Relaxed structures: W(110) on MoC(10−10) (tungsten carbide structure)

The metal film is strained to fit the substrate, and the learned potential PET-MAD placed it. DFT then relaxed the substrate's upper half and the film's two nearest planes, with the rest of the film rigid.

The substrate's slab alone (40 C and 40 Mo atoms), relaxed in r2SCAN+rVV10:
80
Lattice="-5.8119 -5.6298 0 5.8119 -8.4446 0 0 0 27.9566" pbc="T T F"
C 0.005 -11.258 5.5
C -2.901 -8.444 5.5
C 0.005 -8.444 5.5
C 2.91 -8.444 5.5
C -5.807 -5.629 5.5
C -2.901 -5.629 5.5
C 0.005 -5.629 5.5
C 2.91 -5.629 5.5
C -2.901 -2.814 5.5
C 0.005 -2.814 5.5
Mo -1.448 -9.851 5.885
Mo 1.458 -9.851 5.885
Mo -4.354 -7.036 5.885
Mo -1.448 -7.036 5.885
Mo 1.458 -7.036 5.885
Mo 4.364 -7.036 5.885
Mo -4.354 -4.221 5.885
Mo -1.448 -4.221 5.885
Mo 1.458 -4.221 5.885
Mo -1.448 -1.406 5.885
Mo 0 -11.26 8.004
Mo -2.906 -8.445 8.004
Mo 0 -8.445 8.004
Mo 2.906 -8.445 8.004
Mo -2.906 -5.63 8.004
Mo 0 -5.63 8.004
Mo 2.906 -5.63 8.004
Mo -2.906 -2.815 8.004
Mo 0 -2.815 8.004
Mo 0 0 8.004
C -1.453 -9.852 8.832
C 1.453 -9.852 8.832
C -4.359 -7.037 8.832
C -1.453 -7.037 8.832
C 1.453 -7.037 8.832
C 4.359 -7.037 8.832
C -4.359 -4.222 8.832
C -1.453 -4.222 8.832
C 1.453 -4.222 8.832
C -1.453 -1.408 8.832
Mo -1.453 -11.26 10.524
Mo 1.453 -11.26 10.524
Mo -1.453 -8.445 10.524
Mo 1.453 -8.445 10.524
Mo 4.359 -8.445 10.524
Mo -4.359 -5.63 10.524
Mo -1.453 -5.63 10.524
Mo 1.453 -5.63 10.524
Mo -1.453 -2.816 10.524
Mo 1.453 -2.816 10.524
C 0 -12.668 11.349
C 0 -9.853 11.349
C 2.906 -9.853 11.349
C -2.906 -7.038 11.349
C 0 -7.038 11.349
C 2.906 -7.038 11.349
C -2.906 -4.223 11.349
C 0 -4.223 11.349
C 2.906 -4.223 11.349
C 0 -1.408 11.349
Mo 0 -11.261 13.06
Mo -2.906 -8.446 13.06
Mo 0 -8.446 13.06
Mo 2.906 -8.446 13.06
Mo -2.906 -5.631 13.06
Mo 0 -5.631 13.06
Mo 2.906 -5.631 13.06
Mo -2.906 -2.816 13.06
Mo 0 -2.816 13.06
Mo 0 -0.001 13.06
C -1.453 -9.853 13.656
C 1.453 -9.853 13.656
C -4.359 -7.038 13.656
C -1.453 -7.039 13.656
C 1.453 -7.038 13.656
C 4.359 -7.038 13.656
C -4.359 -4.224 13.656
C -1.453 -4.224 13.656
C 1.453 -4.224 13.656
C -1.453 -1.409 13.656

The strained film alone (48 W atoms), relaxed in r2SCAN+rVV10:
48
Lattice="-5.8119 -5.6298 0 5.8119 -8.4446 0 0 0 27.9566" pbc="T T F"
W -0.072 -11.344 15.889
W -2.494 -10.171 15.889
W 1.865 -9.467 15.889
W -0.556 -8.294 15.889
W 3.803 -7.591 15.889
W -2.978 -7.122 15.889
W 1.381 -6.418 15.889
W -5.399 -5.949 15.889
W -1.04 -5.245 15.889
W -3.462 -4.072 15.889
W 0.897 -3.368 15.889
W -1.525 -2.195 15.889
W 0.171 -12.864 18.087
W 2.108 -10.987 18.087
W -0.313 -9.814 18.087
W 4.046 -9.111 18.087
W -2.735 -8.641 18.087
W 1.624 -7.938 18.087
W -0.798 -6.765 18.087
W 3.561 -6.061 18.087
W -3.219 -5.592 18.087
W 1.14 -4.888 18.087
W -1.282 -3.715 18.087
W 0.655 -1.839 18.087
W -0.072 -11.338 20.347
W -2.493 -10.165 20.347
W 1.866 -9.462 20.347
W -0.556 -8.289 20.347
W 3.803 -7.585 20.347
W -2.978 -7.116 20.347
W 1.381 -6.412 20.347
W -5.399 -5.943 20.347
W -1.04 -5.239 20.347
W -3.462 -4.066 20.347
W 0.897 -3.363 20.347
W -1.525 -2.19 20.347
W 0.171 -12.863 22.582
W 2.108 -10.986 22.582
W -0.314 -9.813 22.582
W 4.045 -9.11 22.582
W -2.735 -8.641 22.582
W 1.623 -7.937 22.582
W -0.798 -6.764 22.582
W 3.561 -6.06 22.582
W -3.22 -5.591 22.582
W 1.139 -4.887 22.582
W -1.282 -3.715 22.582
W 0.655 -1.838 22.582
